Relaxed structures: amorphous SiO2/HfO2 with an oxide layer of 50% Al and 50% Sm

Each slab has the added oxide between SiO2 below and HfO2 above. Learned potentials melted, quenched and relaxed it. DFT then relaxed only its middle, for up to 12 steps.

A slab (Al4Hf24O108Si24Sm4), relaxed in r2SCAN:
164
Lattice="10.5 0 0 0 10.5 0 0 0 29" pbc="T T F"
O 4.233 2.712 5.223
O 6.726 3.791 5.153
O 1.91 1.123 5.613
O 9.252 4.657 5.649
Si 5.255 3.833 5.838
O 4.84 5.424 5.817
O 0.233 6.815 5.966
O 0.331 9.541 5.988
Si 3.357 1.663 6.139
Si 7.985 3.82 6.181
O 4.16 0.255 6.367
O 8.543 8.26 6.442
O 8.288 2.269 6.5
Si 10.364 5.351 6.605
Si 10.164 8.204 6.601
Si 1.011 0.326 6.714
O 1.026 4.237 6.748
O 6.202 9.382 6.841
O 4.175 7.852 6.973
Si 4.406 6.244 7.183
Si 4.647 9.438 7.22
O 10.489 1.35 7.42
O 2.946 2.609 7.42
O 5.408 3.419 7.435
Si 7.622 9.087 7.495
O 7.623 4.59 7.571
O 3.037 5.492 7.574
Si 8.918 1.454 7.738
Si 2.288 4.052 7.749
O 8.337 10.475 7.832
O 1.908 10.267 7.938
O 9.9 5.67 8.137
O 10.433 8.205 8.216
Si 6.268 4.406 8.425
O 5.475 5.844 8.392
O 4.267 9.809 8.761
O 7.386 8.302 8.88
O 8.599 2.178 9.136
Si 10.288 6.881 9.143
O 4.567 1.936 9.421
O 2.271 3.764 9.351
Si 1.75 10.309 9.629
O 1.27 6.491 9.747
O 6.463 10.459 9.676
Si 4.934 0.394 9.821
O 6.535 3.909 9.908
Si 3.17 2.583 10.058
O 2.311 1.229 10.159
Si 7.763 2.843 10.348
Si 7.37 9.234 10.272
O 0.271 10.331 10.257
O 2.478 9.082 10.427
O 9.607 6.749 10.668
O 8.739 4.001 10.876
O 8.484 10.176 10.952
Si 0.722 6.261 11.27
O 3.536 3.274 11.45
O 7.053 8.132 11.396
O 4.788 0.413 11.456
O 7.044 1.952 11.463
Si 9.895 0.247 11.592
Sm 7.452 5.836 11.701
O 10.018 1.863 11.888
O 0.71 4.794 11.863
Si 2.593 8.464 11.934
Al 9.945 3.604 12.093
O 1.333 7.414 12.21
O 3.927 7.599 12.203
Si 5.912 1.189 12.406
O 5.248 4.982 12.591
Si 4.266 3.659 12.838
O 2.517 9.676 13.025
O 9.963 9.908 12.959
O 5.197 2.38 13.236
O 8.922 4.616 13.227
O 6.522 0.123 13.408
O 6.933 6.952 13.606
Sm 8.004 9.078 13.648
Hf 5.022 6.756 13.673
O 3.198 3.878 14.009
Hf 3.147 9.833 14.845
Si 8.994 4.552 14.851
O 4.303 8.275 14.937
O 10.211 3.465 15.144
O 7.587 3.947 15.402
O 4.944 5.73 15.401
O 9.112 6.038 15.492
O 3.69 1.05 15.822
Sm 2.195 3.045 15.787
O 0.884 0.961 15.917
O 1.844 8.838 15.935
O 7.93 8.727 16.012
Al 9.973 2.052 16.248
O 8.553 1.159 16.268
Hf 6.181 4.672 16.51
Sm 3.309 7.054 16.73
Al 0.896 9.978 16.848
O 2.73 4.853 16.995
Al 8.082 10.231 17.047
Hf 8.739 7.157 17.102
O 5.242 3.093 17.338
O 6.324 0.06 17.547
O 9.827 9.399 17.451
Hf 4.585 1.091 17.62
O 0.242 2.823 17.639
O 3.941 9.45 17.69
O 7.443 5.623 17.798
O 10.49 6.603 17.795
O 4.916 5.971 17.973
O 2.962 2.311 18.425
Hf 3.818 4.202 18.602
O 1.504 10.06 18.565
O 7.42 7.937 18.807
O 2.54 7.415 19.005
O 8.249 10.435 19.083
Hf 0.954 2.905 19.429
Hf 6.232 6.33 19.422
Hf 3.182 9.242 19.426
Hf 6.466 9.673 19.425
Hf 0.895 6.216 19.485
Hf 10.123 9.827 19.453
O 4.751 0.412 19.701
O 2.238 4.59 19.676
O 10.292 4.506 19.984
O 5.231 4.61 20.022
O 5.083 8.071 19.976
O 10.489 1.189 20.054
O 10.34 7.946 20.074
O 1.152 2.764 21.64
O 6.402 2.766 21.639
O 1.149 6.254 21.641
O 6.401 6.256 21.641
O 1.148 9.755 21.637
O 6.397 9.759 21.636
O 3.874 2.756 21.84
O 9.123 2.758 21.834
O 3.872 6.254 21.84
O 9.122 6.257 21.837
O 3.869 9.752 21.834
O 9.121 9.758 21.828
Hf 4.983 1.004 22.121
Hf 10.235 1.008 22.12
Hf 4.989 4.506 22.128
Hf 10.238 4.507 22.124
Hf 4.984 8.004 22.123
Hf 10.235 8.007 22.12
Hf 2.399 2.753 23.227
Hf 7.65 2.756 23.224
Hf 2.398 6.251 23.229
Hf 7.65 6.256 23.226
Hf 2.397 9.75 23.224
Hf 7.649 9.756 23.22
O 1.101 1.008 23.593
O 3.542 0.998 23.647
O 6.353 1.01 23.593
O 8.794 1.004 23.645
O 1.105 4.506 23.602
O 6.356 4.509 23.603
O 8.797 4.505 23.647
O 1.101 8.003 23.596
O 6.353 8.011 23.595
O 8.794 8.01 23.645
O 3.547 4.502 23.653
O 3.543 8.004 23.651

A slab (Al4Hf24O108Si24Sm4), relaxed in r2SCAN:
164
Lattice="10.5 0 0 0 10.5 0 0 0 29" pbc="T T F"
O 2.177 1.953 5.037
O 4.917 3.121 5.299
O 10.025 1.533 5.455
O 7.594 2.522 5.551
O 1.139 9.95 5.556
O 7.888 10.375 5.684
Si 1.027 1.058 5.815
Si 3.613 2.255 5.809
O 4.228 0.771 5.983
Si 8.544 1.323 6.099
Si 6.32 3.353 6.136
O 6.665 4.953 6.143
O 7.317 7.693 6.081
O 0.892 7.412 6.295
O 9.104 5.886 6.416
O 3.289 8.769 6.434
O 0.946 4.78 6.637
Si 1.653 8.799 6.604
Si 7.544 6.204 6.723
Si 7.343 9.203 6.684
Si 0.102 6.146 6.945
Si 4.272 9.977 6.953
O 3.107 3.1 7.11
O 5.803 9.532 7.075
O 1.308 1.248 7.42
O 6.145 2.661 7.614
Si 2.081 4.221 7.645
O 8.712 1.345 7.744
O 3.034 5.487 8
O 8.376 9.32 7.964
O 1.35 9.315 8.145
O 3.615 0.023 8.338
O 7.179 6.339 8.302
Si 2.012 0.276 8.532
O 10.498 6.438 8.525
Si 8.544 0.18 8.868
Si 5.805 3.168 9.146
O 1.457 3.767 9.098
O 5.271 4.7 9.057
Si 3.989 5.652 9.27
O 4.137 7.252 9.472
O 7.329 0.433 9.864
Si 7.494 6.688 9.882
O 9.786 10.433 9.875
O 1.646 0.81 9.973
O 4.719 2.294 9.994
O 7.183 3.186 10.003
O 8.441 7.933 10.164
Sm 0.013 7.488 10.314
O 5.472 9.326 10.483
Si 1.823 4.289 10.585
O 3.221 5.074 10.584
O 8.302 5.451 10.585
O 6.176 6.824 10.834
Si 4.907 7.839 10.796
Si 0.488 0.185 10.911
Si 6.58 10.292 11.132
Si 7.772 4.048 11.233
O 0.734 5.358 11.226
O 0.966 9.26 11.51
Si 4.577 1.791 11.564
O 1.855 3.061 11.629
O 3.464 0.691 11.834
O 5.995 1.054 11.949
O 9.109 3.501 11.921
O 3.998 7.908 12.1
O 0.18 1.169 12.157
O 7.459 9.462 12.242
O 6.697 4.277 12.407
Al 10.25 4.659 12.476
O 4.41 3.074 12.559
Si 1.221 2.211 12.852
Sm 2.791 9.495 12.971
Si 5.499 3.895 13.446
O 0.509 3.472 13.693
O 9.931 5.781 13.784
Si 7.498 8.956 13.755
O 2.017 1.41 13.983
O 5.004 5.267 14.144
O 7.901 7.413 14.11
O 8.812 9.638 14.479
O 5.958 2.883 14.631
O 6.128 9.195 14.574
O 0.863 8.58 14.79
Hf 9.783 7.456 15.138
O 8.905 2.35 15.229
Hf 9.8 4.261 15.241
O 3.423 9.559 15.228
Sm 6.235 6.411 15.445
O 7.88 4.719 15.522
Hf 9.127 0.503 15.831
Al 7.229 2.927 15.77
Al 1.815 9.43 15.985
Sm 2.28 2.223 16.058
O 0.097 5.9 16.219
Hf 5.23 9.923 16.219
O 7.006 0.928 16.285
O 0.693 0.38 16.524
O 0.397 3.418 16.83
O 3.422 3.868 16.813
O 3.866 0.853 16.912
O 9.049 7.947 16.951
O 5.455 8.121 17.131
O 2.058 8.677 17.48
O 7.369 3.184 17.553
O 5.868 5.343 17.561
O 8.914 0.164 17.751
Hf 0.422 5.043 18.028
O 2.264 5.919 18.119
Hf 4.05 4.92 18.219
O 9.022 5.415 18.336
O 5.777 10.34 18.34
Hf 7.297 1.354 18.41
Al 7.37 4.855 18.421
Hf 0.179 0.664 18.713
O 2.062 1.719 18.834
Hf 3.977 0.76 18.869
O 5.407 2.303 18.985
Hf 9.05 7.859 18.99
O 9.2 2.116 19.077
Hf 2.222 7.793 19.141
Hf 5.709 8.312 19.205
O 0.157 9.312 19.35
O 7.164 6.532 19.476
O 0.381 6.693 19.524
O 4.075 6.703 19.52
O 7.557 9.03 19.496
O 3.774 9.322 19.538
O 0.418 4.064 20.166
O 3.805 4.108 20.161
O 7.341 4.073 20.19
O 0.399 1.557 20.72
O 7.289 1.606 20.678
O 3.814 1.665 20.768
Hf 2.068 2.919 20.82
Hf 5.615 3.003 20.887
Hf 9.118 2.997 20.859
O 2.092 7.455 21.26
O 5.594 7.454 21.254
O 9.107 7.451 21.259
Hf 0.364 5.917 21.458
Hf 3.864 5.921 21.457
Hf 7.369 5.918 21.456
O 2.097 10.025 21.936
O 5.603 10.027 21.925
O 9.097 10.021 21.939
O 2.113 4.932 21.955
O 5.614 4.934 21.954
O 9.113 4.928 21.964
Hf 0.343 0.624 22.484
Hf 3.844 0.626 22.474
Hf 7.345 0.626 22.485
O 2.103 1.962 22.639
O 5.601 1.962 22.641
O 9.104 1.958 22.657
Hf 2.1 8.357 23.065
Hf 5.601 8.362 23.06
Hf 9.103 8.354 23.067
O 0.354 7.103 23.203
O 3.853 7.107 23.197
O 7.354 7.109 23.195
O 0.349 9.544 23.785
O 3.856 9.548 23.777
O 7.343 9.547 23.785

A slab (Al4Hf24O108Si24Sm4), relaxed in r2SCAN:
164
Lattice="10.5 0 0 0 10.5 0 0 0 29" pbc="T T F"
O 7.251 0.693 5.337
O 4.544 0.043 5.421
O 0.292 7.362 5.368
O 1.915 9.595 5.492
O 9.718 9.804 5.453
O 3.735 7.748 5.562
O 5.562 2.706 5.811
O 0.119 4.393 5.785
Si 0.486 8.895 5.937
Si 3.477 9.357 5.943
Si 5.759 1.071 5.974
Si 8.717 0.44 6.069
O 9.642 1.796 6.067
O 4.323 5.068 6.067
Si 0.344 5.976 6.264
Si 3.5 6.407 6.524
Si 5.507 4.121 6.683
O 1.92 6.02 6.742
Si 10.071 3.192 6.779
O 6.832 5.11 6.814
O 9.479 6.137 7.194
O 8.721 3.647 7.544
O 8.28 10.356 7.54
O 5.866 0.78 7.57
O 0.529 8.757 7.571
O 3.595 9.379 7.571
Si 8.234 5.179 7.681
O 0.654 3.058 7.996
O 4.152 6.838 7.951
O 6.113 8.684 7.957
O 5.189 3.599 8.191
Si 6.819 10.139 8.223
Si 4.563 8.34 8.375
O 0.574 0.648 8.567
Si 0.458 9.596 8.943
Si 0.983 2.093 9.202
O 7.928 5.614 9.226
O 2.52 2.229 9.572
Si 5.59 2.933 9.614
O 7.086 2.334 9.8
O 1.749 9.082 9.757
O 9.65 9.172 9.819
O 7.058 10.28 9.819
O 4.455 8.639 9.938
O 4.749 1.669 10.202
O 0.306 2.574 10.577
O 5.501 4.081 10.731
Si 7.293 1.04 10.799
Si 8.337 5.671 10.801
Si 3.288 1.756 10.92
O 4.397 6.347 11.149
O 9.392 6.885 11.118
O 8.9 4.221 11.233
Si 9.621 8.508 11.306
Si 2.003 9.392 11.313
O 2.626 0.368 11.429
O 8.786 1.379 11.382
Si 4.418 7.951 11.406
Si 9.592 2.799 11.587
Si 5.477 5.317 11.728
O 7.015 5.948 11.75
O 2.962 8.347 12.033
O 0.52 9.147 11.979
O 6.46 0.793 12.16
O 3.315 2.755 12.17
O 5.598 8.339 12.345
O 8.594 9.044 12.404
O 9.96 2.834 13.159
O 5.014 4.828 13.209
Al 4.319 3.226 13.482
Si 6.507 0.885 13.791
Sm 7.137 8.007 13.804
Sm 9.856 0.03 13.857
O 1.459 0.683 14.116
O 5.329 1.942 14.118
O 7.945 1.548 14.225
Al 8.794 3.108 14.491
O 6.146 9.994 14.534
O 7.733 4.43 14.828
O 0.505 8.66 14.766
O 3.548 7.992 14.856
O 3.704 3.333 15.137
Hf 2.34 9.524 15.077
Sm 4.023 5.996 15.44
O 9.003 6.773 15.373
O 6.362 6.521 15.527
O 8.22 9.191 15.52
Sm 1.549 2.474 15.569
Si 7.795 5.775 15.74
O 9.959 3.362 15.78
O 3.364 0.675 15.947
Al 4.591 1.928 15.919
O 10.017 0.267 16.109
O 2.041 4.961 16.165
O 6.143 1.239 16.439
Hf 9.962 8.452 16.408
Hf 6.644 9.675 16.757
O 1.833 9.491 16.955
Al 9.378 3.989 17.31
O 8.145 5.305 17.331
O 3.76 6.567 17.641
O 0.617 7.15 17.715
O 1.173 1.686 17.762
O 4.234 2.145 17.764
O 8.513 2.607 17.846
O 7.604 8.031 17.756
O 4.802 9.384 17.893
Hf 3.008 0.25 18.041
Hf 9.602 0.746 17.967
Hf 1.882 5.577 17.972
O 7.652 0.192 18.11
Hf 6.621 2.08 18.21
O 0.186 4.309 18.399
O 10.058 9.361 18.445
O 5.918 3.912 18.782
Hf 7.744 6.614 18.988
Hf 4.149 7.81 19.132
O 2.626 4.068 19.181
O 2.582 9.209 19.366
Hf 1.008 2.765 19.511
Hf 0.76 8.181 19.51
Hf 4.34 3.135 19.646
O 5.904 6.868 19.737
O 2.666 1.516 19.818
O 5.744 1.477 19.84
O 9.914 1.541 19.808
O 2.38 6.749 19.785
O 9.537 6.879 19.826
O 0.79 4.98 21.436
O 4.29 4.978 21.433
O 7.787 4.981 21.436
O 0.791 10.231 21.433
O 4.288 10.227 21.434
O 7.787 10.23 21.431
O 0.79 2.257 21.628
O 4.289 2.254 21.629
O 7.788 2.256 21.628
O 0.788 7.506 21.627
O 4.289 7.503 21.628
O 7.788 7.505 21.628
Hf 2.538 1.14 21.919
Hf 6.038 1.14 21.919
Hf 9.539 1.143 21.915
Hf 2.538 6.389 21.917
Hf 6.038 6.389 21.919
Hf 9.538 6.391 21.919
Hf 0.79 3.726 23.019
Hf 4.29 3.725 23.017
Hf 7.789 3.725 23.019
Hf 0.79 8.976 23.015
Hf 4.289 8.973 23.018
Hf 7.789 8.976 23.015
O 2.539 2.576 23.446
O 6.04 2.576 23.445
O 9.539 2.578 23.443
O 2.54 5.017 23.39
O 6.037 5.016 23.391
O 9.539 5.019 23.392
O 2.538 7.825 23.442
O 6.039 7.826 23.444
O 9.539 7.829 23.443
O 2.538 10.266 23.391
O 6.039 10.267 23.39
O 9.538 10.269 23.385

A slab (Al4Hf24O108Si24Sm4), relaxed in r2SCAN:
164
Lattice="10.5 0 0 0 10.5 0 0 0 29" pbc="T T F"
O 6.674 5.241 5.367
O 9.338 4.465 5.508
O 5.724 2.921 5.611
O 8.583 6.984 5.597
O 5.652 0.36 5.741
O 3.814 4.537 5.822
O 0.122 8.522 5.839
O 7.84 9.416 5.835
O 0.932 2.723 5.884
Si 8.158 5.497 5.997
O 5.369 8.294 5.987
O 1.144 0.239 6.082
Si 5.435 4.437 6.066
O 3.397 1.702 6.175
O 3.029 6.829 6.203
Si 9.041 8.372 6.253
Si 5.002 1.686 6.357
Si 6.322 9.556 6.401
Si 0.051 3.935 6.462
Si 1.845 1.586 6.584
O 1.177 5.092 6.684
O 2.973 9.179 6.728
Si 1.333 9.261 6.686
Si 2.759 5.348 6.785
Si 4.019 7.942 6.819
O 5.596 4.886 7.628
O 8.157 5.403 7.624
O 5.412 1.902 7.903
O 9.838 3.473 7.856
O 8.956 8.503 7.875
O 6.14 9.698 8.019
O 1.737 1.59 8.204
O 0.969 8.95 8.242
O 4.577 7.365 8.256
O 3.217 5.222 8.368
Si 8.679 4.283 8.675
Si 4.744 5.787 8.681
O 9.903 0.354 8.937
Si 9.995 9.21 8.887
O 7.448 3.324 9.133
Si 6.172 2.384 9.209
Si 0.763 1.155 9.432
Si 5.89 10.082 9.6
O 4.273 10.178 9.825
O 6.593 1.013 9.934
O 4.933 3.109 9.932
O 9.303 5.026 9.939
O 5.22 5.736 10.218
O 9.583 8.578 10.272
O 1.801 0.347 10.422
O 0.178 2.342 10.358
O 2.425 3.475 10.832
O 6.454 9.23 10.882
Si 3.267 0.07 11.039
Si 3.917 3.027 11.14
Si 1.005 3.073 11.535
Si 9.333 5.067 11.567
O 3.944 1.485 11.735
Si 4.731 5.679 11.782
Si 9.617 8.18 11.824
O 3.398 6.557 11.996
O 9.603 6.599 11.989
O 0.208 4.34 12.084
O 4.573 4.072 12.215
O 8.016 4.42 12.204
O 3.245 9.531 12.256
O 0.404 8.912 12.387
Si 6.968 9.576 12.429
O 8.278 8.638 12.65
O 1.307 2.096 12.768
O 7.323 0.585 12.926
O 5.681 6.385 12.894
Hf 4.072 7.962 13.27
O 5.713 9.184 13.462
Sm 5.488 1.68 13.749
Al 1.154 9.313 13.832
Sm 7.157 4.937 14.148
Si 1.439 1.897 14.378
O 2.31 8.134 14.41
O 1.684 0.314 14.56
O 7.441 2.65 14.903
O 2.717 2.698 14.914
O 5.217 3.648 14.868
O 9.102 5.936 14.899
O 0.082 2.428 15.087
O 10.332 9.263 15.055
Sm 8.708 0.841 15.339
O 4.495 7.722 15.32
O 2.69 5.379 15.488
O 7.7 9.038 15.607
O 5.581 0.709 15.726
Al 3.678 3.949 15.65
Al 2.735 7.094 15.829
Hf 9.265 7.648 15.761
Sm 0.336 4.648 15.923
Hf 5.778 9.238 15.927
O 6.986 4.826 16.426
O 0.75 7.163 16.353
Hf 6.372 2.917 16.689
Hf 1.079 9.653 16.807
O 10.093 0.373 17.132
O 4.361 3.617 17.259
O 2.511 0.368 17.355
O 7.804 1.532 17.395
O 8.587 7.281 17.597
O 2.978 7.386 17.6
O 9.376 4.459 17.692
O 5.498 8.88 17.816
O 1.548 4.502 17.918
Hf 7.5 5.488 18.235
Al 1.962 6.143 18.459
O 0.689 8.936 18.567
O 6.47 3.712 18.71
O 5.674 6.206 18.825
Hf 9.21 0.992 18.887
O 0.669 1.935 19.093
Hf 4.392 7.912 19.079
Hf 2.455 0.96 19.197
Hf 4.629 4.312 19.169
Hf 10.44 4.09 19.294
Hf 9.704 7.819 19.288
O 0.536 6.246 19.419
O 3.448 2.616 19.666
O 8.835 2.746 19.742
O 3.312 5.992 19.655
O 3.307 9.587 19.718
O 8.719 9.648 19.657
O 8.573 6.067 19.819
O 4.647 4.351 21.349
O 4.653 0.848 21.354
O 9.905 0.857 21.358
O 9.898 4.365 21.355
O 4.655 7.847 21.357
O 9.906 7.871 21.366
O 2.118 4.354 21.542
O 7.37 4.361 21.549
O 2.124 0.855 21.55
O 7.374 0.856 21.554
O 2.124 7.857 21.553
O 7.376 7.86 21.561
Hf 3.234 2.606 21.831
Hf 8.484 2.61 21.835
Hf 3.238 6.104 21.832
Hf 8.488 6.11 21.845
Hf 3.24 9.605 21.837
Hf 8.492 9.61 21.849
Hf 0.651 0.858 22.943
Hf 5.9 0.853 22.942
Hf 0.65 4.358 22.938
Hf 5.896 4.354 22.937
Hf 0.656 7.86 22.948
Hf 5.901 7.852 22.945
O 4.599 2.605 23.307
O 9.85 2.617 23.309
O 4.603 6.097 23.31
O 9.857 6.114 23.318
O 4.604 9.601 23.315
O 9.856 9.618 23.329
O 1.794 2.609 23.36
O 7.041 2.606 23.36
O 1.8 6.104 23.36
O 7.046 6.103 23.369
O 1.799 9.61 23.366
O 7.046 9.606 23.371

A slab (Al4Hf24O108Si24Sm4), relaxed in r2SCAN:
164
Lattice="10.5 0 0 0 10.5 0 0 0 29" pbc="T T F"
O 9.456 5.36 5.348
O 4.896 7.964 5.344
O 6.75 5.894 5.369
O 4.37 0.25 5.644
O 0.571 7.324 5.644
O 1.628 4.806 5.73
O 2.514 9.02 5.745
O 4.18 5.397 5.802
Si 5.356 6.507 5.963
O 6.089 2.103 6.111
O 3.513 2.834 6.089
Si 0.357 5.767 6.083
Si 4.083 9.208 6.068
O 0.042 10.028 6.098
Si 8.049 5.33 6.175
Si 1.043 8.726 6.305
Si 3.06 4.377 6.403
Si 4.574 1.642 6.462
O 7.927 3.803 6.683
O 8.487 1.21 6.88
Si 7.349 2.369 7.091
Si 9.803 0.37 7.302
O 8.207 6.273 7.495
O 5.62 6.753 7.545
O 4.476 9.098 7.649
O 0.142 5.611 7.704
O 1.114 8.47 7.897
O 0.369 1.413 8.007
O 2.906 4.525 8.026
O 4.504 1.344 8.067
O 9.441 9.755 8.431
Si 4.758 7.742 8.483
O 6.78 2.412 8.627
Si 9.351 6.058 8.609
O 3.315 7.041 8.649
Si 0.017 8.71 9.055
Si 2.792 5.642 9.224
Si 5.514 1.688 9.305
O 9.56 7.46 9.459
Si 0.817 0.914 9.576
O 2.395 1.142 9.577
O 8.873 4.934 9.653
O 5.641 7.974 9.784
O 1.396 6.059 9.938
O 0.662 9.775 10.088
O 6.315 4.615 10.274
O 5.979 0.563 10.387
O 4.623 2.66 10.402
O 3.739 5.075 10.408
O 0.057 1.764 10.687
Si 7.822 4.676 10.865
Al 3.202 1.569 10.974
Si 4.939 4.247 11.028
Sm 7.362 8.261 10.998
Si 1.165 5.89 11.568
O 0.951 4.346 11.729
O 7.812 6.088 11.748
O 8.167 3.466 11.814
Si 5.562 0.229 12.013
O 3.949 0.391 12.005
Al 0.632 2.71 12.023
O 10.282 6.614 12.033
O 2.36 2.279 12.282
O 2.386 6.633 12.288
O 6.186 9.323 12.343
O 5.057 4.287 12.613
Si 8.987 6.357 12.957
O 5.933 1.292 13.174
O 8.533 7.841 13.367
O 10.261 2.69 13.506
Al 8.69 3.387 13.489
Hf 3.506 1.663 13.922
Si 2.502 6.753 13.941
O 8.91 5.117 13.969
O 8.273 10.279 14.174
Si 4.797 4.721 14.255
O 3.997 6.115 14.261
O 2.303 8.254 14.401
Al 7.09 0.98 14.548
O 1.38 5.768 14.53
O 7.691 2.624 14.705
O 3.828 3.467 14.714
Si 8.447 8.792 14.765
O 1.837 1.613 14.852
O 3.772 10.473 14.939
O 6.131 4.799 15.127
Sm 1.066 3.767 15.236
O 9.87 8.683 15.545
Sm 1.377 9.892 15.479
O 7.259 8.106 15.597
O 6.176 0.355 15.86
Si 4.778 10.155 16.165
O 9.624 3.498 16.347
Hf 7.676 4.069 16.328
O 4.684 8.571 16.519
O 8.101 5.884 17.309
Hf 6.465 7.48 17.333
O 1.668 8.832 17.406
O 4.206 0.456 17.503
O 8.842 0.772 17.515
O 1.568 3.481 17.503
O 1.314 0.968 17.644
O 4.799 6.151 17.602
Sm 10.098 7.536 17.601
O 1.596 6.256 17.729
Hf 10.149 2.186 17.947
O 4.809 3.326 17.892
Hf 3.248 7.537 18.042
Hf 3.145 2.313 18.147
O 7.649 3.438 18.165
O 7.962 8.499 18.216
O 5.436 8.38 18.852
Hf 8.466 10.208 19.133
Hf 1.358 4.878 19.18
Hf 4.762 4.868 19.172
O 10.222 9.022 19.245
Hf 1.382 10.079 19.185
O 10.126 3.71 19.276
Hf 8.414 4.945 19.264
Hf 4.827 10.136 19.343
O 3.047 8.93 19.492
O 2.993 3.692 19.602
O 10.055 6.179 19.604
O 6.616 0.557 19.665
O 3.113 0.992 19.727
O 10.144 1.016 19.731
O 6.589 5.79 19.675
O 3.186 6.206 19.686
O 1.353 4.974 21.364
O 4.86 4.975 21.366
O 8.354 4.971 21.368
O 1.353 10.224 21.364
O 4.863 10.224 21.366
O 8.354 10.222 21.369
O 1.353 2.247 21.557
O 4.855 2.249 21.559
O 8.352 2.247 21.565
O 1.355 7.498 21.556
O 4.857 7.499 21.56
O 8.355 7.497 21.562
Hf 3.105 1.135 21.848
Hf 3.106 6.385 21.848
Hf 10.104 6.383 21.85
Hf 6.604 1.131 21.853
Hf 10.103 1.132 21.851
Hf 6.606 6.382 21.852
Hf 1.354 3.719 22.946
Hf 4.855 3.718 22.948
Hf 1.357 8.968 22.947
Hf 4.858 8.968 22.949
Hf 8.354 3.718 22.951
Hf 8.357 8.967 22.951
O 3.104 5.011 23.318
O 6.604 5.008 23.325
O 10.103 5.01 23.322
O 3.106 10.261 23.317
O 6.605 10.258 23.327
O 10.105 10.26 23.323
O 3.103 2.571 23.372
O 6.602 2.568 23.379
O 10.105 2.57 23.376
O 3.106 7.821 23.373
O 6.606 7.817 23.378
O 10.108 7.82 23.374

A slab (Al4Hf24O108Si24Sm4), relaxed in r2SCAN:
164
Lattice="10.5 0 0 0 10.5 0 0 0 29" pbc="T T F"
O 3.771 7.743 5.46
O 9.585 5.311 5.563
O 9.933 0.17 5.738
O 9.465 2.635 5.686
O 1.26 6.575 5.737
O 5.697 9.625 5.74
O 1.648 9.165 5.838
O 7.476 1.032 6.101
O 9.752 8.157 6.116
O 6.062 6.858 6.231
Si 2.315 7.725 6.156
Si 5.131 8.196 6.247
Si 10.224 6.617 6.301
O 4.958 1.707 6.437
Si 9.016 1.282 6.454
Si 9.757 3.975 6.491
Si 0.182 9.459 6.454
Si 6.038 0.501 6.563
O 5.662 4.224 6.805
O 0.708 3.971 7.208
Si 4.71 3.021 7.375
O 3.136 3.356 7.403
Si 5.891 5.716 7.405
O 8.655 4.036 7.68
O 2.402 7.455 7.766
O 4.741 8.423 7.817
O 9.818 6.382 7.873
O 0.458 9.829 8.029
O 6.136 0.165 8.123
O 9.345 1.273 8.075
Si 1.774 3.389 8.274
O 4.539 5.926 8.296
O 7.151 5.95 8.394
Si 8.667 5.42 8.514
Si 3.788 7.325 8.573
O 1.317 1.88 8.704
Si 0.189 0.711 8.863
O 5.104 2.772 8.919
O 1.593 4.603 9.385
Si 6.17 10.356 9.72
O 9.358 4.992 9.951
O 7.648 0.087 10.221
O 3.367 7.371 10.152
O 0.179 0.399 10.407
Si 4.796 2.337 10.431
O 5.666 8.885 10.368
O 4.999 0.745 10.451
Si 0.401 4.892 10.472
O 3.274 2.768 10.8
O 0.597 6.268 11.35
O 5.841 2.988 11.489
O 0.842 3.748 11.555
Si 3.475 6.777 11.649
Sm 9.192 10.179 11.69
O 3.207 5.191 11.8
Si 2.485 3.711 11.866
Si 5.805 8.468 11.925
O 5.083 7.002 12.123
O 7.37 8.715 12.354
O 8.909 5.863 12.739
Si 10.3 6.695 12.694
O 10.383 8.304 12.783
O 7.276 1.141 12.881
O 2.728 7.524 12.878
Si 6.347 2.503 12.963
O 5.234 9.399 13.23
O 2.538 3.135 13.332
O 7.261 3.785 13.463
Al 6.835 10.084 13.451
O 9.834 0.673 13.683
O 5.116 2.079 13.897
Si 7.992 5.135 13.904
O 0.505 6.356 14.228
Sm 1.425 1.621 14.325
Hf 1.532 8.539 14.269
O 2.573 10.2 14.307
O 7.014 6.335 14.423
Sm 4.529 6.396 14.697
O 7.884 9.551 14.815
O 9.112 4.761 15.08
Si 9.344 10.442 15.055
O 4.703 4.448 15.283
Al 4.506 2.755 15.443
Al 7.469 7.813 15.419
O 0.076 9.457 15.371
Si 10.075 5.982 15.558
O 2.631 7.689 15.724
O 9.096 7.276 15.844
Sm 4.407 10.097 15.755
O 2.814 2.216 15.904
O 5.786 7.973 15.916
O 8.991 1.073 16.135
O 5.527 1.556 16.37
O 0.309 5.905 16.992
O 3.43 0.367 17.542
O 0.563 3.293 17.62
O 4.18 6.091 17.566
O 7.647 8.634 17.648
O 0.671 0.796 17.698
O 7.538 6.069 17.701
Hf 9.434 2.047 17.832
O 7.532 2.99 17.817
Hf 2.475 7.405 17.807
O 4.183 8.589 17.784
O 4.21 3.119 17.913
O 0.608 8.375 17.882
Hf 2.33 2.018 17.959
Al 5.85 2.212 18.034
Hf 5.835 7.246 18.05
Hf 9.301 7.323 18.032
O 5.914 0.592 18.916
O 2.201 5.837 19.078
O 9.14 0.563 19.153
Hf 0.571 4.608 19.172
Hf 7.56 4.58 19.174
Hf 4.085 4.673 19.161
Hf 0.639 9.95 19.201
Hf 4.018 10.01 19.248
O 9.433 5.817 19.348
Hf 7.529 9.867 19.263
O 5.811 5.78 19.487
O 9.369 3.298 19.637
O 2.294 3.363 19.642
O 2.406 8.592 19.61
O 2.316 0.658 19.662
O 5.884 3.278 19.673
O 5.877 8.559 19.688
O 9.284 8.575 19.69
O 0.581 4.464 21.32
O 4.087 4.463 21.314
O 7.585 4.464 21.317
O 0.586 9.714 21.33
O 4.088 9.715 21.331
O 7.59 9.718 21.332
O 0.586 1.937 21.518
O 4.086 1.935 21.517
O 7.586 1.936 21.525
O 0.588 7.189 21.518
O 4.087 7.189 21.514
O 7.586 7.191 21.519
Hf 2.336 3.053 21.8
Hf 5.836 3.051 21.802
Hf 9.335 3.054 21.806
Hf 2.337 8.306 21.811
Hf 5.837 8.306 21.81
Hf 9.337 8.307 21.812
Hf 0.586 0.471 22.913
Hf 4.085 0.47 22.914
Hf 7.586 0.468 22.917
Hf 0.586 5.717 22.904
Hf 4.086 5.716 22.899
Hf 7.584 5.715 22.902
O 2.336 1.62 23.335
O 5.833 1.617 23.338
O 9.337 1.619 23.339
O 2.337 4.424 23.27
O 5.835 4.422 23.271
O 9.332 4.424 23.277
O 2.338 6.864 23.332
O 5.834 6.863 23.332
O 9.336 6.864 23.332
O 2.336 9.676 23.284
O 5.838 9.674 23.286
O 9.339 9.676 23.288
